Relaxed crystal structures

K3CuO2 (P41212), relaxed in r2SCAN+U:
{"group": "P4_12_12", "cell": {"a": 6.028, "c": 13.418}, "sites": [["Cu", "4a", -0.007, -0.007, 0], ["K", "4a", 0.4212, 0.4212, 0], ["K", "8b", -0.0326, 0.4674, 0.1258], ["O", "8b", 0.1987, 0.7805, 0.0182]]}

K3CuO2 (P41212), relaxed in r2SCAN+U:
{"group": "P4_12_12", "cell": {"a": 8.57, "c": 13.109}, "sites": [["K", "4a", 0.0246, 0.0246, 0], ["K", "4a", 0.4426, 0.4426, 0], ["K", "8b", 0.0342, 0.4359, 0.0005], ["K", "8b", 0.1456, 0.7343, 0.8567], ["Cu", "8b", 0.2346, 0.236, 0.1661], ["O", "8b", 0.0237, 0.2366, 0.1668], ["O", "8b", 0.055, 0.7325, 0.0792]]}

K3CuO2 (Ibam), relaxed in r2SCAN+U:
{"group": "Ibam", "cell": {"a": 5.909, "b": 11.464, "c": 6.98}, "sites": [["Cu", "4c", 0, 0, 0], ["K", "4b", 0.5, 0, 0.25], ["K", "8g", 0, 0.2314, 0.25], ["O", "8j", 0.2246, 0.1136, 0]]}

K4CaCu2O4 (P41212), relaxed in r2SCAN+U:
{"group": "P4_12_12", "cell": {"a": 7.562, "c": 14.623}, "sites": [["Ca", "4a", 0.0387, 0.0387, 0], ["K", "8b", 0.0688, 0.5076, -0.0231], ["K", "8b", -0.0307, 0.7971, 0.824], ["Cu", "8b", 0.2348, 0.2742, 0.1373], ["O", "8b", 0.0004, 0.2575, 0.1112], ["O", "8b", 0.0327, 0.7876, 0.0825]]}

K4BaCu2O4 (P41212), no spin, relaxed in r2SCAN+U:
{"group": "P4_12_12", "cell": {"a": 8.399, "c": 13.358}, "sites": [["Ba", "4a", 0.0232, 0.0232, 0], ["K", "8b", 0.0878, 0.4368, -0.0161], ["K", "8b", 0.0975, 0.7263, 0.8331], ["Cu", "8b", 0.2251, 0.2383, 0.178], ["O", "8b", 0.0186, 0.2452, 0.1425], ["O", "8b", 0.0624, 0.7304, 0.044]]}

K22CaCu8O16 (C2), relaxed in r2SCAN+U:
{"group": "C2", "cell": {"a": 12.028, "b": 12.038, "c": 13.133, "beta": 89.3}, "sites": [["Ca", "2a", 0, 0.0289, 0], ["K", "2b", 0, 0.974, 0.5], ["K", "4c", 0.9799, 0.4999, 0.2277], ["K", "2b", 0, 0.5527, 0.5], ["K", "4c", 0.5637, 0.5015, 0.2523], ["K", "4c", 0.8101, 0.2647, -0.0037], ["K", "4c", 0.1992, 0.7649, 0.4988], ["K", "4c", 0.7719, 0.2996, 0.2435], ["K", "4c", 0.2274, 0.7002, 0.7435], ["K", "4c", 0.7044, 0.4385, 0.8491], ["K", "4c", 0.2955, 0.5577, 0.3633], ["K", "4c", 0.5628, 0.2059, 0.0974], ["K", "4c", 0.4368, 0.7954, 0.6061], ["Cu", "4c", 0.0106, 0.2305, 0.1641], ["Cu", "4c", -0.0068, 0.7648, 0.6685], ["Cu", "4c", 0.7668, 0.4966, 0.4141], ["Cu", "4c", 0.2462, 0.5212, 0.9254], ["O", "4c", 0.9128, 0.1207, 0.1348], ["O", "4c", 0.0992, 0.8715, 0.6629], ["O", "4c", 0.8705, 0.389, 0.4084], ["O", "4c", 0.1421, 0.6277, 0.9169], ["O", "4c", 0.1415, 0.9183, 0.0632], ["O", "4c", 0.3359, 0.6048, 0.5732], ["O", "4c", 0.6145, 0.161, 0.3216], ["O", "4c", 0.3864, 0.8324, 0.806]]}

K3CuO2 (P42/mnm), relaxed in r2SCAN+U:
{"group": "P4_2/mnm", "cell": {"a": 6.073, "c": 6.789}, "sites": [["K", "2a", 0, 0, 0], ["K", "4d", 0, 0.5, 0.25], ["Cu", "2b", 0, 0, 0.5], ["O", "4f", 0.2911, 0.2911, 0]]}

K3CuO2 (Pnnm), relaxed in r2SCAN+U:
{"group": "Pnnm", "cell": {"a": 11.332, "b": 4.989, "c": 4.316}, "sites": [["Cu", "2a", 0, 0, 0], ["K", "2d", 0, 0.5, 0.5], ["K", "4g", 0.2424, 0.6689, 0], ["O", "4g", 0.1287, 0.2139, 0]]}
